Relaxed point defects in Ag2Al2Te3S (C2)

Each is one defect in a periodic cell, named by the atoms that it adds and removes. Nearby atoms may have rearranged, and its site needn't be the most stable one. Unless it was free, the lattice is the bulk crystal's, which may come from another functional.

Ag in place of one Te atom (Ag13Al12S6Te17, charge -1), loosely relaxed in r2SCAN+rVV10:
48
Lattice="-3.706 9.3784 -5.4691 3.706 9.3784 5.4691 5.5193 0 -10.9256" pbc="T T T"
Te 3.257 7.33 -12.23
Te 3.162 13.828 -12.084
Ag 1.179 9.13 -11.876
Ag 5.511 4.378 -10.924
Te 5.486 10.587 -10.924
Te 5.491 17.004 -10.917
Ag 3.697 12.415 -9.724
Te 1.562 10.692 -9.524
Ag 4.178 5.494 -8.905
Al 6.061 9.168 -8.779
Al 5.995 15.446 -8.844
Al 5.666 3.22 -8.667
S 4.182 8.02 -8.094
S 4.143 14.302 -8.098
S 4.091 1.653 -8.006
Al 2.208 2.826 -7.528
Al 2.317 9.181 -7.533
Al 2.24 15.416 -7.539
Te 6.971 10.89 -6.978
Te 0.228 7.72 -6.941
Te 0.194 13.878 -6.914
Ag -1.813 9.548 -6.368
Ag 4.787 12.458 -6.399
Ag 4.765 6.233 -6.267
Te 2.736 4.385 -5.456
Te 2.737 10.739 -5.456
Te 2.733 16.942 -5.463
Ag 0.689 6.206 -4.674
Ag 7.268 9.531 -4.545
Ag 0.689 12.436 -4.485
Te 5.223 7.71 -3.97
Te 5.276 13.897 -3.988
Te -1.51 10.885 -3.93
Al 3.248 2.824 -3.381
Al 3.14 9.176 -3.377
Al 3.218 15.429 -3.375
S 1.364 1.649 -2.918
S 1.273 8.01 -2.833
S 1.313 14.315 -2.821
Al -0.205 3.223 -2.253
Al -0.601 9.153 -2.135
Al -0.541 15.455 -2.069
Ag 1.305 5.482 -2.036
Te 3.892 10.697 -1.388
Ag 1.748 12.416 -1.209
Ag 4.282 9.121 0.951
Te 2.287 13.818 1.164
Te 2.195 7.334 1.314

Ag in place of one Te atom (Ag13Al12S6Te17, charge -3), loosely relaxed in r2SCAN+rVV10:
48
Lattice="-3.706 9.3784 -5.4691 3.706 9.3784 5.4691 5.5193 0 -10.9256" pbc="T T T"
Te 3.096 7.876 -12.66
Te 2.897 13.733 -12.509
Ag 0.908 9.356 -11.844
Te 5.411 4.389 -10.919
Te 5.392 10.519 -10.76
Ag 5.103 0.586 -10.625
Ag 3.581 6.451 -10.325
Ag 3.517 12.563 -10.08
Te 1.478 10.733 -9.454
Te 1.55 4.649 -9.393
Al 5.684 2.545 -8.887
Al 5.868 15.409 -8.769
Al 5.919 9.059 -8.691
S 4.061 7.822 -8.159
S 4.098 14.117 -8.098
S 3.738 1.767 -7.963
Al 2.195 9.02 -7.556
Al 2.216 15.306 -7.519
Al 2.092 3.076 -7.355
Te 0.002 7.703 -6.863
Te 6.743 10.708 -6.795
Te 0.372 13.615 -6.673
Ag -1.518 10.219 -6.397
Ag 4.798 6.298 -6.194
Ag 4.732 12.54 -6.178
Te 2.918 10.477 -5.488
Te 2.729 16.823 -5.425
Te 2.731 4.574 -5.29
Ag 0.387 10.965 -4.633
Ag 0.728 6.407 -4.481
Te 5.587 7.727 -3.924
Ag -1.904 10.069 -3.677
Al 3.177 2.907 -3.275
Al 3.424 9.034 -3.334
Al 3.09 15.349 -3.27
S 1.207 1.796 -3.066
S 1.281 14.025 -2.916
S 1.626 7.884 -2.579
Al 0.169 9.687 -2.377
Al -0.518 15.158 -2.157
Al -0.53 2.931 -2.121
Te 3.752 10.859 -1.454
Ag 2.026 6.034 -0.811
Ag 1.588 12.538 -0.844
Te -0.012 16.622 -0.103
Ag 4.438 9.268 0.698
Te 2.421 7.56 1.519
Te 2.391 13.929 1.451

Ag in place of one Te atom (Ag13Al12S6Te17, charge -2, atomic moments summing to 0.5 μB), relaxed in r2SCAN+rVV10:
48
Lattice="-3.706 9.3784 -5.4691 3.706 9.3784 5.4691 5.5193 0 -10.9256" pbc="T T T"
Te 3.094 7.836 -12.632
Te 2.937 13.677 -12.57
Ag 0.911 9.405 -11.912
Te 5.372 4.464 -10.968
Te 5.424 10.561 -10.8
Ag 5.032 0.558 -10.602
Ag 3.53 6.48 -10.23
Ag 3.514 12.586 -10.082
Te 1.491 10.73 -9.489
Al 5.652 2.62 -9.024
Al 5.882 15.384 -8.798
Al 5.94 9.084 -8.728
S 3.749 1.782 -8.071
S 4.094 7.864 -8.133
S 4.109 14.117 -8.097
Al 2.232 9.069 -7.562
Al 2.227 15.306 -7.519
Al 2.094 3.065 -7.404
Te 0.073 7.718 -6.849
Te 6.734 10.736 -6.827
Te 0.38 13.607 -6.688
Ag -1.554 9.98 -6.27
Ag 4.841 6.23 -6.231
Ag 4.698 12.523 -6.159
Te 2.724 16.876 -5.456
Te 2.831 10.522 -5.446
Te 2.735 4.55 -5.332
Ag 0.76 6.381 -4.479
Ag 0.339 11.021 -4.408
Te 5.568 7.686 -3.956
Te 5.21 14.06 -3.922
Ag -2.001 10.049 -3.58
Al 3.206 2.933 -3.317
Al 3.428 9.023 -3.339
Al 3.061 15.413 -3.3
S 1.289 1.785 -2.882
S 1.286 14.051 -2.943
S 1.64 7.844 -2.577
Al 0.046 9.476 -2.299
Al -0.525 15.169 -2.189
Al -0.535 2.953 -2.143
Te 3.796 10.831 -1.442
Ag 1.656 12.541 -0.915
Ag 2.062 6.028 -0.786
Te -0.022 16.62 -0.115
Ag 4.471 9.354 0.806
Te 2.412 13.922 1.406
Te 2.45 7.59 1.503

Ag in place of one Te atom (Ag13Al12S6Te17, charge -4, atomic moments summing to 0.4 μB), loosely relaxed in r2SCAN+rVV10:
48
Lattice="-3.706 9.3784 -5.4691 3.706 9.3784 5.4691 5.5193 0 -10.9256" pbc="T T T"
Te 3.044 7.851 -12.702
Ag 0.89 9.358 -11.875
Te 5.399 4.363 -10.902
Te 5.263 10.472 -10.827
Ag 5.27 0.595 -10.67
Ag 3.546 6.431 -10.384
Ag 3.489 12.59 -10.108
Te 1.464 10.727 -9.469
Te 1.535 4.628 -9.355
Al 5.767 2.489 -8.899
Al 5.826 15.376 -8.763
Al 5.875 9.084 -8.731
S 4.039 7.793 -8.204
S 4.034 14.116 -8.109
S 3.768 1.75 -8.031
Al 2.191 9.009 -7.579
Al 2.177 15.354 -7.537
Al 2.162 3.054 -7.319
Te 6.55 4.401 -7.045
Te -0.008 7.71 -6.837
Te 6.739 10.639 -6.764
Te 0.381 13.635 -6.65
Ag -1.436 10.337 -6.369
Ag 4.79 6.377 -6.161
Ag 4.793 12.579 -6.214
Te 2.993 10.473 -5.572
Te 2.737 16.802 -5.4
Te 2.769 4.55 -5.248
Ag 0.483 11.109 -4.693
Ag 0.693 6.311 -4.499
Te 5.482 7.813 -3.882
Ag -1.753 10.062 -3.594
Al 3.251 9.119 -3.299
Al 3.172 2.866 -3.209
Al 3.076 15.336 -3.234
S 1.19 1.773 -3.064
S 1.264 14.018 -2.879
S 1.559 7.797 -2.583
Al 0.497 9.896 -2.463
Al -0.547 2.872 -2.076
Al -0.546 15.162 -2.149
Te 3.804 10.891 -1.4
Ag 1.995 6.004 -0.808
Ag 1.555 12.472 -0.81
Te -0.048 16.603 -0.09
Ag 4.436 9.23 0.705
Te 2.391 7.558 1.517
Te 2.342 13.868 1.481

Ag in place of one Al atom (Ag13Al11S6Te18, charge -2), loosely relaxed in r2SCAN+rVV10:
48
Lattice="-3.706 9.3784 -5.4691 3.706 9.3784 5.4691 5.5193 0 -10.9256" pbc="T T T"
Te 3.017 7.682 -12.388
Te 3.112 13.922 -12.281
Ag 0.892 9.386 -11.789
Te 5.437 10.563 -10.945
Ag 3.613 6.217 -10.098
Ag 3.637 12.56 -9.975
Te 1.57 10.767 -9.463
Al 5.996 9.125 -8.851
Ag 5.904 2.845 -8.78
Al 5.989 15.466 -8.832
S 3.9 1.522 -8.152
S 4.153 7.927 -8.226
S 4.18 14.261 -8.142
Al 2.341 9.13 -7.576
Al 2.215 2.765 -7.532
Al 2.301 15.39 -7.548
Te 6.788 10.76 -6.971
Te 0.319 7.622 -6.926
Te 0.331 13.834 -6.878
Ag 4.73 6.234 -6.405
Ag -1.669 9.458 -6.369
Ag 4.749 12.515 -6.36
Te 2.783 4.342 -5.483
Te 2.854 10.599 -5.475
Te 2.73 16.876 -5.431
Ag 0.865 6.189 -4.586
Ag 7.236 9.347 -4.606
Ag 0.943 12.465 -4.497
Te 5.196 7.571 -4
Te -1.102 10.741 -4.03
Te 5.246 13.855 -3.967
Al 3.238 2.893 -3.353
Al 3.213 9.111 -3.343
Al 3.238 15.38 -3.348
S 1.378 1.734 -2.755
S 1.408 7.879 -2.747
S 1.372 14.269 -2.723
Al -0.435 9.116 -2.206
Al -0.449 2.987 -2.13
Al -0.485 15.427 -2.014
Te 3.81 10.754 -1.406
Ag 1.924 6.195 -0.924
Ag 1.719 12.503 -0.923
Te 0.002 4.431 -0.093
Te 0.065 16.998 0.008
Ag 4.518 9.388 0.921
Te 2.424 13.894 1.376
Te 2.487 7.596 1.458

Ag in place of one Al atom (Ag13Al11S6Te18, charge -1, atomic moments summing to 0.7 μB), loosely relaxed in r2SCAN+rVV10:
48
Lattice="-3.706 9.3784 -5.4691 3.706 9.3784 5.4691 5.5193 0 -10.9256" pbc="T T T"
Te 3.026 7.673 -12.4
Te 3.15 13.859 -12.292
Ag 0.902 9.377 -11.77
Te 5.444 10.586 -10.92
Ag 3.613 6.239 -10.09
Ag 3.635 12.556 -9.946
Te 1.566 10.767 -9.455
Ag 5.906 2.879 -8.841
Al 5.983 9.119 -8.835
Al 5.988 15.444 -8.838
S 4.151 7.906 -8.195
S 3.945 1.525 -8.147
S 4.173 14.259 -8.135
Al 2.328 9.125 -7.57
Al 2.234 2.763 -7.549
Al 2.301 15.405 -7.549
Te 0.303 7.624 -6.9
Te 6.763 10.753 -6.947
Te 0.318 13.859 -6.891
Ag 4.737 6.168 -6.404
Ag 4.736 12.517 -6.353
Ag -1.71 9.434 -6.348
Te 2.779 4.328 -5.484
Te 2.835 10.607 -5.469
Te 2.721 16.885 -5.43
Ag 0.88 6.179 -4.576
Ag 7.227 9.346 -4.58
Ag 0.992 12.503 -4.54
Te 5.191 7.561 -4.021
Te -1.076 10.811 -4.048
Te 5.259 13.866 -3.971
Al 3.23 2.888 -3.343
Al 3.217 9.114 -3.341
Al 3.237 15.387 -3.35
S 1.382 7.916 -2.762
S 1.372 1.728 -2.724
S 1.384 14.251 -2.72
Al -0.481 2.959 -2.152
Al -0.447 9.146 -2.164
Al -0.471 15.424 -2.048
Te 3.842 10.742 -1.408
Ag 1.919 6.218 -0.954
Ag 1.753 12.488 -0.924
Te -0.002 4.443 -0.131
Te 0.028 16.977 0.009
Ag 4.517 9.396 0.937
Te 2.476 7.602 1.443
Te 2.431 13.89 1.37

Al in place of one S atom (Ag12Al13S5Te18, charge +1), relaxed in r2SCAN+rVV10:
48
Lattice="-3.706 9.3784 -5.4691 3.706 9.3784 5.4691 5.5193 0 -10.9256" pbc="T T T"
Te 2.999 13.868 -12.493
Te 3.042 7.668 -12.441
Ag 0.966 9.185 -11.58
Te 5.365 10.586 -10.863
Ag 3.613 6.241 -10.085
Ag 3.578 12.652 -10.104
Te 1.546 10.838 -9.499
Al 6.229 2.709 -8.974
Al 5.958 9.133 -8.773
Al 5.982 15.374 -8.835
Al 4.141 1.368 -8.198
S 4.141 7.899 -8.197
S 4.141 14.208 -8.197
Al 2.322 9.132 -7.621
Al 2.301 15.374 -7.558
Al 2.056 2.709 -7.42
Te 0.295 7.665 -6.932
Te 6.735 10.839 -6.895
Te 0.256 13.901 -6.927
Ag 4.669 6.241 -6.308
Ag -1.723 9.451 -6.329
Ag 4.703 12.653 -6.29
Te 2.74 4.364 -5.474
Te 2.919 10.587 -5.531
Te 2.646 16.851 -5.424
Ag 7.316 9.183 -4.817
Ag 1.193 12.599 -4.686
Ag 0.868 6.261 -4.606
Te -0.84 10.797 -4.097
Te 5.24 7.666 -3.953
Te 5.282 13.867 -3.901
Al 3.184 2.909 -3.357
Al 3.159 9.166 -3.345
Al 3.239 15.379 -3.315
S 1.381 1.678 -2.734
S 1.382 7.896 -2.734
S 1.382 14.207 -2.734
Al -0.476 15.378 -2.153
Al -0.421 2.909 -2.111
Al -0.396 9.166 -2.123
Te 3.602 10.8 -1.373
Ag 1.892 6.26 -0.861
Ag 1.569 12.602 -0.781
Te 0.021 4.363 0.006
Te 0.119 16.85 -0.042
Ag 4.485 9.452 0.861
Te 2.466 7.666 1.464
Te 2.507 13.901 1.461

Al in place of one S atom (Ag12Al13S5Te18, charge +3), relaxed in r2SCAN+rVV10:
48
Lattice="-3.706 9.3784 -5.4691 3.706 9.3784 5.4691 5.5193 0 -10.9256" pbc="T T T"
Te 3.086 7.624 -12.424
Te 3.012 13.925 -12.342
Ag 1.024 9.092 -11.576
Te 5.497 4.401 -10.898
Te 5.506 10.658 -10.884
Ag 3.641 6.31 -10.009
Ag 3.626 12.551 -10.025
Te 1.537 10.817 -9.544
Al 6.259 2.981 -8.884
Al 6.003 9.167 -8.775
Al 5.999 15.353 -8.845
Al 4.139 1.092 -8.194
S 4.141 8 -8.197
S 4.141 14.217 -8.197
Al 2.279 9.166 -7.618
Al 2.021 2.982 -7.508
Al 2.284 15.353 -7.549
Te 0.314 7.616 -6.919
Te 0.215 13.886 -6.925
Te 6.746 10.818 -6.849
Ag 4.641 6.312 -6.384
Ag -1.7 9.397 -6.419
Ag 4.657 12.552 -6.369
Te 2.783 4.403 -5.493
Te 2.777 10.66 -5.51
Te 2.629 16.877 -5.439
Ag 7.26 9.093 -4.815
Ag 0.883 6.276 -4.566
Ag 0.942 12.535 -4.625
Te -1.097 10.728 -4.081
Te 5.269 13.925 -4.052
Te 5.196 7.625 -3.968
Al 3.19 2.892 -3.374
Al 3.161 9.186 -3.388
Al 3.209 15.391 -3.334
S 1.381 1.683 -2.734
S 1.382 7.949 -2.734
S 1.382 14.17 -2.735
Al -0.427 2.893 -2.094
Al -0.398 9.185 -2.08
Al -0.446 15.392 -2.135
Te 3.858 10.729 -1.387
Ag 1.878 6.274 -0.901
Ag 1.819 12.535 -0.844
Te 0.135 16.876 -0.029
Ag 4.464 9.398 0.949
Te 2.449 7.619 1.451
Te 2.548 13.885 1.456

Al in place of one S atom (Ag12Al13S5Te18, charge -1), loosely relaxed in r2SCAN+rVV10:
48
Lattice="-3.706 9.3784 -5.4691 3.706 9.3784 5.4691 5.5193 0 -10.9256" pbc="T T T"
Te 3.184 7.498 -12.288
Ag 0.849 8.983 -12.336
Te 3.142 13.962 -12.335
Te 5.417 10.634 -10.783
Ag 3.425 12.497 -9.955
Ag 3.697 6.112 -9.875
Te 1.38 10.635 -9.748
Al 6.194 2.949 -8.832
Al 6.024 15.383 -8.785
Al 6.021 9.175 -8.683
Al 4.142 1.701 -8.196
S 4.141 7.982 -8.197
S 4.141 14.224 -8.196
Al 2.261 9.174 -7.711
Al 2.089 2.949 -7.562
Al 2.257 15.383 -7.609
Te 0.324 13.77 -6.966
Te 0.3 7.646 -6.938
Te 6.902 10.634 -6.645
Ag 4.585 6.112 -6.52
Ag 4.858 12.497 -6.436
Ag -1.651 9.511 -6.313
Te 2.866 10.634 -5.612
Te 2.58 16.918 -5.504
Te 2.585 4.464 -5.446
Ag 1.092 12.546 -4.588
Ag 0.692 6.284 -4.466
Te 5.098 7.498 -4.106
Ag 7.431 8.984 -4.056
Te 5.139 13.963 -4.059
Te -0.967 10.816 -3.967
Al 3.192 2.874 -3.468
Al 3.204 9.163 -3.438
Al 3.164 15.483 -3.415
S 1.381 1.691 -2.734
S 1.382 7.99 -2.734
S 1.382 14.257 -2.734
Al -0.401 15.483 -2.053
Al -0.43 2.874 -2
Al -0.442 9.163 -2.031
Te 3.73 10.817 -1.501
Ag 2.07 6.283 -1.002
Ag 1.672 12.545 -0.879
Te 0.178 4.464 -0.021
Te 0.182 16.919 0.038
Ag 4.413 9.512 0.845
Te 2.463 7.645 1.47
Te 2.438 13.77 1.498

Al in place of one S atom (Ag12Al13S5Te18, charge -3), loosely relaxed in r2SCAN+rVV10:
48
Lattice="-3.706 9.3784 -5.4691 3.706 9.3784 5.4691 5.5193 0 -10.9256" pbc="T T T"
Te 2.947 7.746 -12.352
Ag 0.903 10.33 -12.375
Te 3.069 13.874 -12.449
Te 5.41 10.641 -10.962
Te 5.442 16.955 -10.956
Ag 3.579 6.078 -10.194
Ag 3.501 12.586 -10.027
Te 1.49 10.732 -9.566
Al 3.782 1.442 -9.366
Al 5.976 9.197 -8.865
Al 5.968 15.505 -8.823
Al 5.855 2.64 -8.736
S 4.116 7.976 -8.316
S 4.155 14.246 -8.187
Al 2.523 2.59 -7.58
Al 2.316 9.19 -7.597
Al 2.278 15.403 -7.533
Te 0.225 7.75 -6.919
Te 6.809 10.726 -6.897
Te 0.347 13.809 -6.829
Ag 4.561 6.086 -6.683
Ag -1.859 9.504 -6.286
Ag 4.908 12.686 -6.286
Te 2.643 4.361 -5.496
Te 3.019 10.595 -5.494
Te 2.806 17.01 -5.519
Ag 0.824 6.287 -4.611
Ag 1.163 12.436 -4.506
Te 4.95 7.313 -4.093
Te -1.035 10.855 -4.021
Te 5.165 13.937 -3.843
Al 3.238 2.957 -3.382
Al 3.195 15.517 -3.415
Ag 7.312 8.46 -3.257
Al 3.243 9.138 -3.306
S 1.364 7.961 -2.754
S 1.376 1.778 -2.75
S 1.383 14.29 -2.745
Al -0.496 9.137 -2.167
Al -0.452 2.981 -2.07
Al -0.468 15.43 -2.109
Te 3.847 10.818 -1.431
Ag 1.99 6.261 -0.983
Ag 1.773 12.562 -0.891
Te 0.163 4.428 -0.009
Ag 4.555 9.441 0.866
Te 2.491 7.666 1.42
Te 2.437 13.936 1.446

Al in place of one S atom (Ag12Al13S5Te18, charge +2, atomic moments summing to 0.5 μB), relaxed in r2SCAN+rVV10:
48
Lattice="-3.706 9.3784 -5.4691 3.706 9.3784 5.4691 5.5193 0 -10.9256" pbc="T T T"
Te 3.073 7.644 -12.427
Te 3.008 13.893 -12.413
Ag 0.994 9.144 -11.608
Te 5.522 4.378 -10.899
Te 5.445 10.629 -10.874
Ag 3.597 12.594 -10.06
Ag 3.626 6.272 -10.036
Te 1.533 10.822 -9.534
Al 6.245 2.838 -8.917
Al 5.984 9.151 -8.772
Al 5.991 15.367 -8.835
Al 4.14 1.297 -8.196
S 4.141 7.956 -8.196
S 4.141 14.214 -8.197
Al 2.298 9.152 -7.622
Al 2.291 15.367 -7.557
Al 2.036 2.839 -7.476
Te 0.311 7.632 -6.928
Te 6.748 10.822 -6.86
Te 0.238 13.892 -6.931
Ag 4.655 6.272 -6.355
Ag -1.713 9.409 -6.393
Ag 4.684 12.593 -6.334
Te 2.758 4.379 -5.493
Te 2.837 10.628 -5.52
Te 2.642 16.866 -5.436
Ag 7.289 9.145 -4.785
Ag 0.874 6.263 -4.583
Ag 1.052 12.576 -4.647
Te -0.964 10.754 -4.099
Te 5.21 7.645 -3.966
Te 5.273 13.893 -3.981
Al 3.186 2.904 -3.372
Al 3.156 9.176 -3.367
Al 3.227 15.386 -3.331
S 1.381 1.685 -2.734
S 1.381 7.917 -2.734
S 1.381 14.197 -2.734
Al -0.424 2.904 -2.096
Al -0.393 9.176 -2.102
Al -0.464 15.386 -2.137
Te 3.727 10.754 -1.369
Ag 1.887 6.263 -0.884
Ag 1.712 12.577 -0.822
Te 0.122 16.866 -0.032
Ag 4.477 9.409 0.924
Te 2.454 7.633 1.459
Te 2.524 13.892 1.463

Al in place of one S atom (Ag12Al13S5Te18, charge -2, atomic moments summing to 0.3 μB), loosely relaxed in r2SCAN+rVV10:
48
Lattice="-3.706 9.3784 -5.4691 3.706 9.3784 5.4691 5.5193 0 -10.9256" pbc="T T T"
Te 3.155 13.954 -12.351
Te 3.197 7.472 -12.287
Ag 0.879 8.985 -12.313
Te 5.39 10.626 -10.838
Ag 3.42 12.499 -9.958
Ag 3.693 6.093 -9.848
Te 1.392 10.629 -9.721
Al 6.139 2.9 -8.819
Al 6.017 15.397 -8.792
Al 6.01 9.209 -8.716
Al 4.142 1.643 -8.197
S 4.141 7.997 -8.197
S 4.141 14.229 -8.197
Al 2.272 9.208 -7.677
Al 2.145 2.901 -7.575
Al 2.265 15.396 -7.6
Te 0.338 13.773 -6.963
Te 0.302 7.653 -6.932
Te 6.891 10.628 -6.672
Ag 4.589 6.092 -6.547
Ag 4.862 12.498 -6.436
Ag -1.661 9.511 -6.344
Te 2.891 10.627 -5.556
Te 2.57 4.473 -5.454
Te 2.588 16.933 -5.5
Ag 1.102 12.544 -4.579
Ag 0.693 6.285 -4.466
Te 5.084 7.47 -4.106
Ag 7.4 8.984 -4.078
Te -0.974 10.822 -4.002
Te 5.128 13.955 -4.043
Al 3.208 2.888 -3.482
Al 3.229 9.158 -3.393
Al 3.168 15.493 -3.417
S 1.381 1.727 -2.734
S 1.382 7.994 -2.734
S 1.382 14.27 -2.733
Al -0.467 9.158 -2.076
Al -0.405 15.494 -2.05
Al -0.446 2.888 -1.987
Te 3.738 10.824 -1.468
Ag 2.069 6.283 -1.003
Ag 1.661 12.544 -0.886
Te 0.192 4.473 -0.013
Te 0.173 16.934 0.034
Ag 4.422 9.513 0.874
Te 2.461 7.653 1.465
Te 2.425 13.775 1.496

Al in place of one S atom (Ag12Al13S5Te18, charge -4, atomic moments summing to 0.4 μB), loosely relaxed in r2SCAN+rVV10:
48
Lattice="-3.706 9.3784 -5.4691 3.706 9.3784 5.4691 5.5193 0 -10.9256" pbc="T T T"
Te 3.058 13.878 -12.469
Ag 0.924 10.239 -12.377
Te 2.99 7.782 -12.266
Te 5.459 10.654 -10.959
Ag 3.621 6.081 -10.143
Ag 3.48 12.504 -10.098
Te 1.436 10.717 -9.558
Al 5.996 9.199 -8.863
Al 5.797 2.601 -8.723
Al 5.635 15.657 -8.713
Ag 3.766 17.653 -8.748
S 4.123 8.008 -8.301
S 4.165 13.985 -8.145
Al 2.53 15.523 -7.668
Al 2.557 2.542 -7.587
Al 2.3 9.191 -7.599
Te 0.233 7.728 -6.9
Te 6.869 10.687 -6.885
Te 0.431 13.975 -6.944
Ag 4.539 6.084 -6.672
Ag -1.811 9.565 -6.358
Ag 4.914 12.543 -6.181
Te 2.629 4.344 -5.52
Te 2.911 10.63 -5.497
Te 2.798 16.982 -5.452
Ag 1.028 12.539 -4.656
Ag 0.787 6.237 -4.584
Te 4.931 7.415 -4.166
Te -1.064 10.86 -4.017
Al 7.475 10.695 -3.889
Te 5.196 13.932 -3.819
Al 3.249 3.016 -3.365
Al 3.18 15.476 -3.387
Al 3.222 9.165 -3.323
S 1.361 1.853 -2.768
S 1.355 7.977 -2.772
S 1.39 14.206 -2.736
Al -0.488 9.146 -2.156
Al -0.489 3.048 -2.094
Al -0.445 15.405 -2.143
Te 3.847 10.831 -1.429
Ag 1.975 6.257 -1.022
Ag 1.851 12.633 -0.737
Te 0.013 16.958 -0.133
Te 0.182 4.413 0.011
Ag 4.567 9.455 0.884
Te 2.496 7.654 1.391
Te 2.299 14.083 1.559

Al in place of one Te atom (Ag12Al13S6Te17, charge +1), relaxed in r2SCAN+rVV10:
48
Lattice="-3.706 9.3784 -5.4691 3.706 9.3784 5.4691 5.5193 0 -10.9256" pbc="T T T"
Te 3.226 7.427 -12.323
Te 3.136 13.862 -12.164
Ag 1.122 9.215 -11.85
Ag 3.782 6.185 -9.87
Ag 3.647 12.444 -9.811
Te 1.544 10.711 -9.506
Al 5.952 15.365 -8.865
Al 6.006 9.196 -8.804
Al 5.882 3.08 -8.663
S 4.167 1.67 -8.093
S 4.174 8.011 -8.119
S 4.105 14.257 -8.103
Al 2.304 2.836 -7.518
Al 2.284 9.164 -7.54
Al 2.212 15.411 -7.544
Te 0.287 7.625 -6.902
Te 6.91 10.812 -6.921
Te 0.155 13.833 -6.9
Ag 4.715 6.203 -6.393
Ag -1.767 9.423 -6.419
Ag 4.736 12.433 -6.419
Te 2.757 4.394 -5.466
Te 2.757 10.695 -5.466
Te 2.757 16.923 -5.465
Ag 0.798 6.204 -4.54
Ag 7.281 9.423 -4.513
Ag 0.778 12.432 -4.515
Te 5.228 7.624 -4.031
Te -1.394 10.81 -4.011
Te 5.361 13.835 -4.035
Al 3.211 2.834 -3.415
Al 3.23 9.165 -3.392
Al 3.302 15.41 -3.388
S 1.348 1.67 -2.839
S 1.341 8.011 -2.812
S 1.41 14.254 -2.829
Al -0.365 3.081 -2.266
Al -0.49 9.196 -2.127
Al -0.436 15.364 -2.067
Te 3.974 10.712 -1.426
Ag 1.734 6.184 -1.062
Ag 1.871 12.444 -1.117
Al -0.001 4.405 -0.002
Te -0.002 10.642 -0.003
Te -0.002 16.943 -0.003
Ag 4.392 9.214 0.918
Te 2.381 13.862 1.236
Te 2.289 7.425 1.392

Al in place of one Te atom (Ag12Al13S6Te17, charge +3), loosely relaxed in r2SCAN+rVV10:
48
Lattice="-3.706 9.3784 -5.4691 3.706 9.3784 5.4691 5.5193 0 -10.9256" pbc="T T T"
Al 2.36 11.699 -13.417
Te 3.062 7.62 -12.409
Ag 1.006 9.408 -11.793
Ag 3.574 12.615 -10.31
Ag 3.406 6.419 -9.966
Te 1.625 10.796 -9.499
Al 5.915 9.142 -8.796
Al 5.895 15.283 -8.784
S 4.028 1.538 -8.295
S 4.045 14.118 -8.237
S 4.127 7.932 -8.12
Al 2.277 2.811 -7.558
Al 2.285 9.166 -7.567
Al 2.242 15.361 -7.543
Te 6.553 4.682 -7.091
Te 0.252 7.666 -6.982
Te 6.772 10.805 -6.962
Te 0.189 13.807 -6.875
Ag 4.617 12.486 -6.412
Ag 4.459 6.32 -6.152
Ag -1.857 9.259 -6.165
Te 2.757 4.26 -5.464
Te 2.755 10.646 -5.462
Te 2.757 16.877 -5.463
Ag 1.056 6.321 -4.776
Ag 7.378 9.257 -4.767
Ag 0.896 12.498 -4.523
Te 5.325 13.801 -4.06
Te 5.266 7.667 -3.95
Te -1.25 10.808 -3.97
Te -1.03 4.681 -3.82
Al 3.243 2.809 -3.373
Al 3.231 9.164 -3.36
Al 3.273 15.358 -3.387
S 1.388 7.931 -2.806
S 1.474 14.115 -2.686
S 1.491 1.539 -2.635
Al -0.395 9.149 -2.131
Al -0.379 15.283 -2.147
Te 3.896 10.798 -1.431
Ag 2.098 6.416 -0.953
Ag 1.951 12.618 -0.61
Al -0.044 5.318 -0.074
Te 0.003 10.633 0.001
Te 0.001 16.722 -0.002
Ag 4.504 9.408 0.867
Te 2.46 7.622 1.483
Al 3.158 11.68 2.468

Al in place of one Te atom (Ag12Al13S6Te17, charge -1), loosely relaxed in r2SCAN+rVV10:
48
Lattice="-3.706 9.3784 -5.4691 3.706 9.3784 5.4691 5.5193 0 -10.9256" pbc="T T T"
Te 2.973 7.648 -12.403
Te 3.126 13.817 -12.351
Ag 0.933 9.37 -11.702
Ag 4.254 6.318 -10.236
Ag 3.696 12.508 -9.981
Te 1.856 4.641 -9.514
Te 1.569 10.812 -9.425
Al 5.869 2.885 -8.844
Al 6 9.118 -8.789
Al 5.924 15.359 -8.811
S 4.147 7.937 -8.186
S 4.109 1.594 -8.11
S 4.058 14.203 -8.116
Al 2.327 2.882 -7.602
Al 2.326 9.148 -7.556
Al 2.161 15.361 -7.544
Te 0.315 7.609 -6.91
Te 6.777 10.743 -6.925
Ag 4.74 6.172 -6.403
Ag -1.772 9.358 -6.362
Ag 4.753 12.526 -6.271
Te 2.76 4.355 -5.464
Te 2.758 10.677 -5.466
Te 2.759 16.834 -5.467
Ag 0.763 12.524 -4.662
Ag 7.287 9.359 -4.568
Ag 0.777 6.171 -4.529
Te 5.201 7.609 -4.022
Te -1.261 10.742 -4.007
Al 3.189 9.148 -3.376
Al 3.353 15.362 -3.388
Al 3.189 2.881 -3.327
S 1.407 1.593 -2.821
S 1.457 14.203 -2.816
S 1.368 7.938 -2.746
Al -0.352 2.886 -2.088
Al -0.485 9.118 -2.142
Al -0.408 15.36 -2.121
Te 3.946 10.811 -1.507
Te 3.658 4.641 -1.417
Ag 1.82 12.509 -0.95
Ag 1.257 6.322 -0.694
Al -0.001 4.251 -0.003
Te -0.001 10.566 -0.003
Te -0.001 16.854 -0.003
Ag 4.583 9.369 0.771
Te 2.39 13.817 1.419
Te 2.541 7.648 1.471
